Relaxed structures: P6/mmm SrAg5(10-10) on F-43m InP(100)

4 cells of SrAg5(10-10) on 6 of InP(100), with [1-210] along [001]; the film is strained by +3.3% and −2.9% in the plane and +0.6% along its normal. The learned potential PET-MAD placed the film on the substrate, for up to three pairs of terminations. DFT then relaxed up to 6 Å on each side of the interface, with the rest of the substrate held and the rest of the film rigid, and the same atoms of each slab alone.

The interface (60 Ag, 48 In, 48 P and 12 Sr atoms), relaxed in r2SCAN+rVV10:
168
Lattice="4.162 4.162 0 -12.4861 12.4861 0 0 0 50.4" pbc="T T F"
In -0.001 0.005 7.122
In -4.163 4.167 7.122
In -8.325 8.329 7.122
P 0.001 2.387 7.33
P 0.001 5.946 7.328
P -4.161 6.549 7.33
P -4.161 10.108 7.328
P -8.323 10.711 7.33
P -8.323 14.27 7.328
In 2.082 2.08 8.883
In -2.08 6.242 8.883
In 2.078 6.243 8.883
In -6.242 10.404 8.883
In -2.084 10.405 8.883
In -6.247 14.567 8.883
P -2.088 4.161 10.371
P 2.088 4.16 10.371
P -6.25 8.323 10.371
P -2.074 8.322 10.371
P -10.412 12.485 10.371
P -6.236 12.485 10.371
In 0 0 11.834
In -4.162 4.162 11.834
In 0 4.162 11.834
In -8.324 8.324 11.834
In -4.162 8.324 11.834
In -8.324 12.486 11.834
P 0 2.081 13.306
P -4.162 6.243 13.306
P 0 6.243 13.306
P -8.324 10.405 13.306
P -4.162 10.405 13.306
P -8.324 14.567 13.306
In -2.081 2.081 14.777
In 2.081 2.081 14.777
In -6.243 6.243 14.777
In -2.081 6.243 14.777
In -10.405 10.405 14.777
In -6.243 10.405 14.777
P -2.081 4.162 16.249
P 2.081 4.162 16.249
P -6.243 8.324 16.249
P -2.081 8.324 16.249
P -10.405 12.486 16.249
P -6.243 12.486 16.249
In 0 0 17.72
In -4.162 4.162 17.72
In 0 4.162 17.72
In -8.324 8.324 17.72
In -4.162 8.324 17.72
In -8.324 12.486 17.72
P 0 2.081 19.192
P -4.162 6.243 19.192
P 0 6.243 19.192
P -8.324 10.405 19.192
P -4.162 10.405 19.192
P -8.324 14.567 19.192
In -2.081 2.081 20.663
In 2.081 2.081 20.663
In -6.243 6.243 20.663
In -2.081 6.243 20.663
In -10.405 10.405 20.663
In -6.243 10.405 20.663
P -2.081 4.162 22.135
P 2.081 4.162 22.135
P -6.243 8.324 22.135
P -2.081 8.324 22.135
P -10.405 12.486 22.135
P -6.243 12.486 22.135
In 0 0 23.606
In -4.162 4.162 23.606
In 0 4.162 23.606
In -8.324 8.324 23.606
In -4.162 8.324 23.606
In -8.324 12.486 23.606
P -0.059 6.245 25.019
P 0.119 2.058 25.09
P -4.191 6.264 25.062
P -8.387 10.411 25.097
P -4.226 10.404 25.077
P -8.216 14.556 25.111
In 2.067 6.216 26.351
In -6.29 6.289 26.515
In -2.131 6.303 26.541
In -6.313 10.473 26.571
In -10.227 14.465 26.606
In -6.221 14.525 26.737
P -2.117 4.101 27.872
P 2.079 4.213 28.005
P -6.52 8.338 28.013
P -1.759 8.389 28.056
P -6.377 12.379 28.32
P -10.381 12.442 28.379
In -4.175 8.705 28.897
Sr 0.063 2.084 29.042
In -0.191 5.394 29.016
Sr -8.64 9.958 29.832
In -8.389 13.461 29.884
Ag -5.258 10.86 30.16
Ag -2.439 7.035 30.324
Sr -6.167 6.517 30.395
Sr -3.352 3.92 30.47
Ag 2.138 4.481 30.517
Ag -11.744 11.908 30.628
Ag -4.128 8.653 31.827
Ag 2.073 2.142 31.887
Ag -0.751 5.522 31.891
Ag -7.025 11.89 31.958
Ag -0.544 2.826 32.437
Ag -6.643 9.252 32.748
Ag -9.671 12.146 32.684
Ag -3.406 6.111 32.819
Ag -1.465 8.16 32.829
Ag -4.475 11.202 32.818
Ag -7.784 14.331 32.835
Ag 1.601 4.809 33.071
Ag 0.188 0.357 33.371
Ag -9.278 9.604 33.49
Ag -2.985 3.412 33.586
Ag -6.017 6.641 33.586
Ag -1.395 1.889 35.211
Sr 2.247 2.409 35.21
Ag -4.516 5.011 35.211
Sr -0.874 5.531 35.21
Ag -7.638 8.132 35.211
Sr -3.996 8.652 35.21
Ag -10.759 11.254 35.211
Sr -7.117 11.774 35.21
Ag 0.166 0.329 36.866
Ag -2.955 3.45 36.866
Ag -6.077 6.572 36.866
Ag -9.198 9.693 36.866
Ag -0.355 2.931 37.692
Ag 1.726 5.011 37.691
Ag -3.477 6.052 37.692
Ag -1.395 8.132 37.691
Ag -6.598 9.174 37.692
Ag -4.517 11.254 37.691
Ag -9.72 12.295 37.692
Ag -7.638 14.375 37.691
Ag 2.247 2.409 38.517
Ag -0.875 5.53 38.517
Ag -3.996 8.652 38.517
Ag -7.118 11.774 38.517
Sr 0.168 0.329 40.142
Sr -2.953 3.45 40.142
Ag 0.687 3.972 40.145
Sr -6.075 6.572 40.142
Ag -2.434 7.093 40.145
Sr -9.196 9.694 40.142
Ag -5.556 10.215 40.145
Ag -8.678 13.337 40.145
Ag 2.245 2.413 41.912
Ag -0.877 5.535 41.912
Ag -3.998 8.656 41.912
Ag -7.12 11.778 41.912
Ag -0.403 2.887 42.487
Ag 1.771 5.06 42.489
Ag -3.524 6.009 42.487
Ag -1.351 8.182 42.489
Ag -6.646 9.13 42.487
Ag -4.473 11.303 42.489
Ag -9.767 12.252 42.487
Ag -7.594 14.425 42.489
Ag 0.162 0.332 43.298
Ag -2.959 3.453 43.298
Ag -6.081 6.575 43.298
Ag -9.203 9.697 43.298

The strained slab of P6/mmm SrAg5(10-10) alone (60 Ag and 12 Sr atoms), relaxed in r2SCAN+rVV10:
72
Lattice="4.162 4.162 0 -12.4861 12.4861 0 0 0 26.88" pbc="T T F"
Ag 0.693 3.975 6.925
Ag -2.42 7.099 6.925
Ag -5.547 10.22 6.925
Ag -8.667 13.339 6.924
Sr 0.186 0.346 7.011
Sr -2.947 3.456 7.011
Sr -6.061 6.585 7.011
Sr -9.19 9.699 7.011
Ag 2.269 2.427 8.579
Ag -0.867 5.533 8.583
Ag -3.976 8.667 8.578
Ag -7.111 11.776 8.583
Ag -0.343 2.925 9.366
Ag 1.746 5.032 9.361
Ag -3.475 6.055 9.363
Ag -1.37 8.145 9.364
Ag -6.587 9.169 9.366
Ag -4.498 11.274 9.363
Ag -9.717 12.3 9.366
Ag -7.611 14.389 9.361
Ag 0.173 0.329 10.225
Ag -2.937 3.463 10.224
Ag -6.069 6.573 10.225
Ag -9.18 9.706 10.224
Ag -1.381 1.896 11.856
Sr 2.261 2.416 11.855
Ag -4.503 5.017 11.856
Sr -0.861 5.538 11.855
Ag -7.624 8.139 11.856
Sr -3.982 8.659 11.855
Ag -10.746 11.261 11.856
Sr -7.104 11.781 11.855
Ag 0.18 0.335 13.511
Ag -2.942 3.457 13.511
Ag -6.063 6.578 13.511
Ag -9.185 9.7 13.511
Ag -0.342 2.938 14.337
Ag 1.74 5.018 14.336
Ag -3.463 6.059 14.337
Ag -1.382 8.139 14.336
Ag -6.585 9.181 14.337
Ag -4.503 11.261 14.336
Ag -9.706 12.302 14.337
Ag -7.625 14.382 14.336
Ag 2.261 2.416 15.162
Ag -0.861 5.537 15.162
Ag -3.983 8.659 15.162
Ag -7.104 11.78 15.162
Sr 0.182 0.336 16.787
Sr -2.94 3.457 16.787
Ag 0.701 3.979 16.79
Sr -6.061 6.579 16.787
Ag -2.421 7.1 16.79
Sr -9.183 9.7 16.787
Ag -5.542 10.222 16.79
Ag -8.664 13.344 16.79
Ag 2.258 2.42 18.557
Ag -0.863 5.542 18.557
Ag -3.984 8.663 18.557
Ag -7.106 11.785 18.557
Ag -0.389 2.894 19.132
Ag 1.784 5.067 19.134
Ag -3.511 6.016 19.132
Ag -1.338 8.189 19.134
Ag -6.632 9.137 19.132
Ag -4.459 11.31 19.134
Ag -9.754 12.259 19.132
Ag -7.58 14.432 19.134
Ag 0.176 0.339 19.943
Ag -2.946 3.46 19.943
Ag -6.067 6.582 19.943
Ag -9.189 9.703 19.943

The interface (60 Ag, 48 In, 48 P and 12 Sr atoms), relaxed in r2SCAN+rVV10:
168
Lattice="4.162 4.162 0 -12.4861 12.4861 0 0 0 51.2" pbc="T T F"
P 0.004 6.188 6.552
P -4.158 10.35 6.552
P -8.32 14.512 6.552
In -1.606 6.25 8.374
In 1.602 6.253 8.385
In -5.768 10.412 8.374
In -2.56 10.415 8.385
In -9.93 14.574 8.374
In -6.722 14.577 8.385
P -2.086 4.17 9.786
P 2.081 4.167 9.783
P -6.248 8.332 9.786
P -2.081 8.329 9.783
P -10.41 12.494 9.786
P -6.243 12.491 9.783
In -0.003 0.025 11.281
In -0.002 4.137 11.277
In -4.165 4.187 11.281
In -8.328 8.349 11.281
In -4.164 8.3 11.277
In -8.326 12.461 11.277
P 0 2.081 12.746
P -4.162 6.243 12.746
P 0 6.243 12.746
P -8.324 10.405 12.746
P -4.162 10.405 12.746
P -8.324 14.567 12.746
In -2.081 2.081 14.217
In 2.081 2.081 14.217
In -6.243 6.243 14.217
In -2.081 6.243 14.217
In -10.405 10.405 14.217
In -6.243 10.405 14.217
P -2.081 4.162 15.689
P 2.081 4.162 15.689
P -6.243 8.324 15.689
P -2.081 8.324 15.689
P -10.405 12.486 15.689
P -6.243 12.486 15.689
In 0 0 17.16
In -4.162 4.162 17.16
In 0 4.162 17.16
In -8.324 8.324 17.16
In -4.162 8.324 17.16
In -8.324 12.486 17.16
P 0 2.081 18.632
P -4.162 6.243 18.632
P 0 6.243 18.632
P -8.324 10.405 18.632
P -4.162 10.405 18.632
P -8.324 14.567 18.632
In -2.081 2.081 20.103
In 2.081 2.081 20.103
In -6.243 6.243 20.103
In -2.081 6.243 20.103
In -10.405 10.405 20.103
In -6.243 10.405 20.103
P -2.081 4.162 21.575
P 2.081 4.162 21.575
P -6.243 8.324 21.575
P -2.081 8.324 21.575
P -10.405 12.486 21.575
P -6.243 12.486 21.575
In 0 0 23.046
In -4.162 4.162 23.046
In 0 4.162 23.046
In -8.324 8.324 23.046
In -4.162 8.324 23.046
In -8.324 12.486 23.046
P 0 2.081 24.518
P -4.162 6.243 24.518
P 0 6.243 24.518
P -8.324 10.405 24.518
P -4.162 10.405 24.518
P -8.324 14.567 24.518
In -6.211 6.298 25.949
In 2.038 2.114 25.961
In 2.074 6.194 26.049
In -2.06 6.269 26.023
In -6.29 10.479 26.024
In -6.202 14.459 25.997
P -10.513 12.45 27.307
P -6.361 8.353 27.429
P -1.85 8.41 27.423
P -2.063 4.157 27.486
P 1.993 4.087 27.556
P -6.213 12.482 27.629
In -4.116 8.806 28.494
In -8.533 12.915 28.758
In -8.297 16.002 28.823
In -0.111 4.117 29.148
In -4.075 11.791 29.088
In -3.987 4.512 29.165
P -3.572 6.95 30.134
P 0.011 1.396 30.497
P -8.836 11.07 30.647
Ag -1.784 2.917 31.46
Sr 2.101 3.409 31.511
Ag -7.754 8.96 31.548
Ag -10.75 12.392 31.523
Sr -6.782 13.085 31.494
Ag -4.905 5.771 31.738
Sr -1.094 6.385 31.652
Sr -4.198 9.449 31.749
Ag -0.053 1.278 33.216
Ag -3.166 4.372 33.341
Ag -9.151 10.898 33.29
Ag -6.362 7.434 33.355
Ag -0.546 3.844 34.106
Ag 1.523 5.969 34.084
Ag -1.625 8.993 34.149
Ag -6.705 10.083 34.112
Ag -4.724 12.322 34.135
Ag -7.724 15.36 34.109
Ag -3.758 6.951 34.209
Ag -9.946 13.347 34.153
Ag 2.11 3.431 34.887
Ag -1.104 6.423 34.939
Ag -7.332 12.72 34.885
Ag -4.159 9.646 34.966
Sr -0.01 1.302 36.578
Sr -3.131 4.423 36.578
Ag 0.51 4.943 36.578
Sr -6.253 7.545 36.578
Ag -2.611 8.065 36.578
Sr -9.374 10.666 36.578
Ag -5.733 11.187 36.578
Ag -8.854 14.308 36.578
Ag 2.071 3.383 38.233
Ag -1.05 6.505 38.233
Ag -4.172 9.626 38.233
Ag -7.293 12.748 38.233
Ag -0.531 3.903 39.058
Ag 1.55 5.985 39.059
Ag -3.652 7.025 39.058
Ag -1.572 9.107 39.059
Ag -6.774 10.146 39.058
Ag -4.693 12.228 39.059
Ag -9.895 13.268 39.058
Ag -7.815 15.35 39.059
Ag -0.01 1.301 39.884
Ag -3.131 4.423 39.884
Ag -6.253 7.545 39.884
Ag -9.375 10.666 39.884
Ag -1.57 2.864 41.513
Sr 2.073 3.383 41.51
Ag -4.691 5.986 41.513
Sr -1.048 6.505 41.51
Ag -7.813 9.107 41.513
Sr -4.17 9.626 41.51
Ag -10.934 12.229 41.513
Sr -7.291 12.748 41.51
Ag -0.012 1.306 43.279
Ag -3.134 4.427 43.279
Ag -6.255 7.549 43.279
Ag -9.377 10.67 43.279
Ag -0.487 3.953 43.856
Ag 1.502 5.942 43.854
Ag -3.608 7.074 43.856
Ag -1.619 9.063 43.854
Ag -6.73 10.196 43.856
Ag -4.741 12.185 43.854
Ag -9.851 13.318 43.856
Ag -7.862 15.306 43.854
Ag 2.067 3.386 44.666
Ag -1.054 6.508 44.666
Ag -4.176 9.629 44.666
Ag -7.298 12.751 44.666

The interface (60 Ag, 48 In, 48 P and 12 Sr atoms), relaxed in r2SCAN+rVV10:
168
Lattice="4.162 4.162 0 -12.4861 12.4861 0 0 0 50.4" pbc="T T F"
In -0.001 0.005 7.16
In -4.163 4.167 7.16
In -8.325 8.329 7.16
P 0.001 2.387 7.368
P 0.001 5.946 7.366
P -4.161 6.549 7.368
P -4.161 10.108 7.366
P -8.323 10.711 7.368
P -8.323 14.27 7.366
In 2.082 2.08 8.921
In -2.08 6.242 8.921
In 2.078 6.243 8.922
In -6.242 10.404 8.921
In -2.084 10.405 8.922
In -6.247 14.567 8.922
P -2.088 4.161 10.409
P 2.088 4.16 10.409
P -6.25 8.323 10.409
P -2.074 8.322 10.409
P -10.412 12.485 10.409
P -6.236 12.485 10.409
In 0 0 11.872
In -4.162 4.162 11.872
In 0 4.162 11.872
In -8.324 8.324 11.872
In -4.162 8.324 11.872
In -8.324 12.486 11.872
P 0 2.081 13.344
P -4.162 6.243 13.344
P 0 6.243 13.344
P -8.324 10.405 13.344
P -4.162 10.405 13.344
P -8.324 14.567 13.344
In -2.081 2.081 14.815
In 2.081 2.081 14.815
In -6.243 6.243 14.815
In -2.081 6.243 14.815
In -10.405 10.405 14.815
In -6.243 10.405 14.815
P -2.081 4.162 16.287
P 2.081 4.162 16.287
P -6.243 8.324 16.287
P -2.081 8.324 16.287
P -10.405 12.486 16.287
P -6.243 12.486 16.287
In 0 0 17.758
In -4.162 4.162 17.758
In 0 4.162 17.758
In -8.324 8.324 17.758
In -4.162 8.324 17.758
In -8.324 12.486 17.758
P 0 2.081 19.23
P -4.162 6.243 19.23
P 0 6.243 19.23
P -8.324 10.405 19.23
P -4.162 10.405 19.23
P -8.324 14.567 19.23
In -2.081 2.081 20.701
In 2.081 2.081 20.701
In -6.243 6.243 20.701
In -2.081 6.243 20.701
In -10.405 10.405 20.701
In -6.243 10.405 20.701
P -2.081 4.162 22.173
P 2.081 4.162 22.173
P -6.243 8.324 22.173
P -2.081 8.324 22.173
P -10.405 12.486 22.173
P -6.243 12.486 22.173
In 0 0 23.644
In -4.162 4.162 23.644
In 0 4.162 23.644
In -8.324 8.324 23.644
In -4.162 8.324 23.644
In -8.324 12.486 23.644
P 0.04 2.087 25.106
P 0.009 6.237 25.126
P -4.192 6.257 25.108
P -8.337 10.411 25.127
P -4.13 10.391 25.11
P -8.363 14.562 25.106
In -2.026 2.1 26.566
In -6.24 6.243 26.636
In -2.113 6.294 26.557
In -6.214 10.357 26.551
In -6.3 14.549 26.573
In 2.082 2.083 26.651
P -2.305 4.188 28.023
P -6.023 12.456 28.025
P 2.248 4.185 28.103
P -10.576 12.47 28.106
P -6.476 8.345 28.15
P -1.843 8.305 28.151
In -0.068 4.549 29.022
In -8.26 12.102 29.031
In -4.16 8.353 29.114
Ag -0.005 0.034 29.759
Ag -6.254 6.276 30.02
Ag 0.915 7.217 30.052
Ag -9.317 9.459 30.07
Ag -1.592 7.893 30.927
Ag -6.792 8.819 30.918
Ag -3.674 5.72 30.974
Ag -4.683 10.958 30.964
Ag -0.593 2.571 31.109
Ag 1.751 4.736 31.128
Ag -10.103 11.943 31.129
Ag -7.799 14.134 31.105
Ag -0.951 5.306 31.649
Ag 2.043 2.092 31.716
Ag -7.396 11.408 31.665
Ag -4.195 8.337 31.876
Sr -3.146 3.172 33.378
Ag 0.517 3.692 33.43
Sr 4.138 4.182 33.399
Ag -2.551 6.778 33.393
Ag -5.813 9.915 33.395
Sr -2.11 10.424 33.366
Ag -8.888 13.006 33.431
Sr -5.218 13.527 33.38
Ag 2.058 2.104 35.057
Ag -1.063 5.226 35.057
Ag -4.185 8.347 35.057
Ag -7.306 11.469 35.057
Ag -0.544 2.625 35.882
Ag 1.537 4.707 35.883
Ag -3.665 5.746 35.882
Ag -1.585 7.828 35.883
Ag -6.787 8.868 35.882
Ag -4.706 10.95 35.883
Ag -9.908 11.989 35.882
Ag -7.828 14.071 35.883
Ag -0.023 0.023 36.708
Ag -3.144 3.144 36.708
Ag -6.266 6.266 36.708
Ag -9.387 9.387 36.708
Ag -1.584 1.584 38.364
Sr 2.058 2.104 38.364
Ag -4.705 4.705 38.364
Sr -1.063 5.226 38.364
Ag -7.827 7.827 38.364
Sr -4.185 8.347 38.364
Ag -10.948 10.948 38.364
Sr -7.306 11.469 38.364
Ag 4.135 4.183 39.985
Ag 1.013 7.305 39.985
Ag -2.108 10.426 39.985
Ag -5.23 13.548 39.985
Ag -0.551 2.617 40.836
Ag 1.537 4.708 40.831
Ag -3.672 5.738 40.836
Ag -1.584 7.83 40.831
Ag -6.794 8.86 40.836
Ag -4.705 10.951 40.831
Ag -9.915 11.981 40.836
Ag -7.827 14.072 40.831
Ag 2.055 2.108 41.631
Ag -1.067 5.229 41.631
Ag -4.188 8.351 41.631
Ag -7.31 11.472 41.631
Sr -0.024 0.028 43.164
Sr -3.146 3.149 43.164
Sr -6.267 6.271 43.164
Sr -9.389 9.393 43.164
Ag 0.493 3.668 43.271
Ag -2.629 6.789 43.271
Ag -5.75 9.911 43.271
Ag -8.872 13.032 43.271

The strained slab of P6/mmm SrAg5(10-10) alone (60 Ag and 12 Sr atoms), relaxed in r2SCAN+rVV10:
72
Lattice="4.162 4.162 0 -12.4861 12.4861 0 0 0 26.88" pbc="T T F"
Ag -0.022 0.027 6.968
Ag -3.144 3.148 6.968
Ag -6.265 6.27 6.968
Ag -9.387 9.391 6.968
Ag -0.584 2.586 7.74
Ag 1.58 4.75 7.74
Ag -3.705 5.708 7.74
Ag -1.542 7.872 7.74
Ag -6.827 8.829 7.74
Ag -4.663 10.993 7.74
Ag -9.949 11.951 7.74
Ag -7.785 14.115 7.74
Ag 2.059 2.108 8.321
Ag -1.063 5.229 8.321
Ag -4.184 8.351 8.321
Ag -7.306 11.472 8.321
Sr -0.019 0.025 10.085
Sr -3.141 3.146 10.085
Ag 0.499 3.668 10.079
Sr -6.263 6.268 10.085
Ag -2.622 6.789 10.079
Sr -9.384 9.389 10.085
Ag -5.744 9.911 10.079
Ag -8.865 13.032 10.079
Ag 2.061 2.107 11.724
Ag -1.061 5.228 11.724
Ag -4.183 8.35 11.724
Ag -7.304 11.471 11.724
Ag -0.542 2.627 12.55
Ag -3.663 5.748 12.55
Ag -6.785 8.87 12.55
Ag -9.906 11.991 12.55
Ag 1.539 4.709 12.55
Ag -1.583 7.83 12.55
Ag -4.704 10.952 12.55
Ag -7.826 14.073 12.55
Ag -0.021 0.025 13.375
Ag -3.142 3.147 13.375
Ag -6.264 6.268 13.375
Ag -9.385 9.39 13.375
Ag -1.581 1.586 15.031
Sr 2.06 2.106 15.031
Ag -4.703 4.707 15.031
Sr -1.061 5.228 15.031
Ag -7.825 7.829 15.031
Sr -4.183 8.349 15.031
Ag -10.946 10.95 15.031
Sr -7.304 11.471 15.031
Ag 4.137 4.185 16.652
Ag 1.015 7.307 16.652
Ag -2.106 10.428 16.652
Ag -5.228 13.55 16.652
Ag -0.549 2.619 17.504
Ag 1.54 4.71 17.499
Ag -3.67 5.74 17.504
Ag -1.582 7.832 17.499
Ag -6.792 8.862 17.504
Ag -4.703 10.953 17.499
Ag -9.913 11.983 17.504
Ag -7.825 14.075 17.499
Ag 2.057 2.11 18.298
Ag -1.065 5.231 18.298
Ag -4.186 8.353 18.298
Ag -7.308 11.474 18.298
Sr -0.022 0.03 19.831
Sr -3.144 3.152 19.831
Sr -6.265 6.273 19.831
Sr -9.387 9.395 19.831
Ag 0.495 3.67 19.938
Ag -2.627 6.791 19.938
Ag -5.748 9.913 19.938
Ag -8.87 13.034 19.938
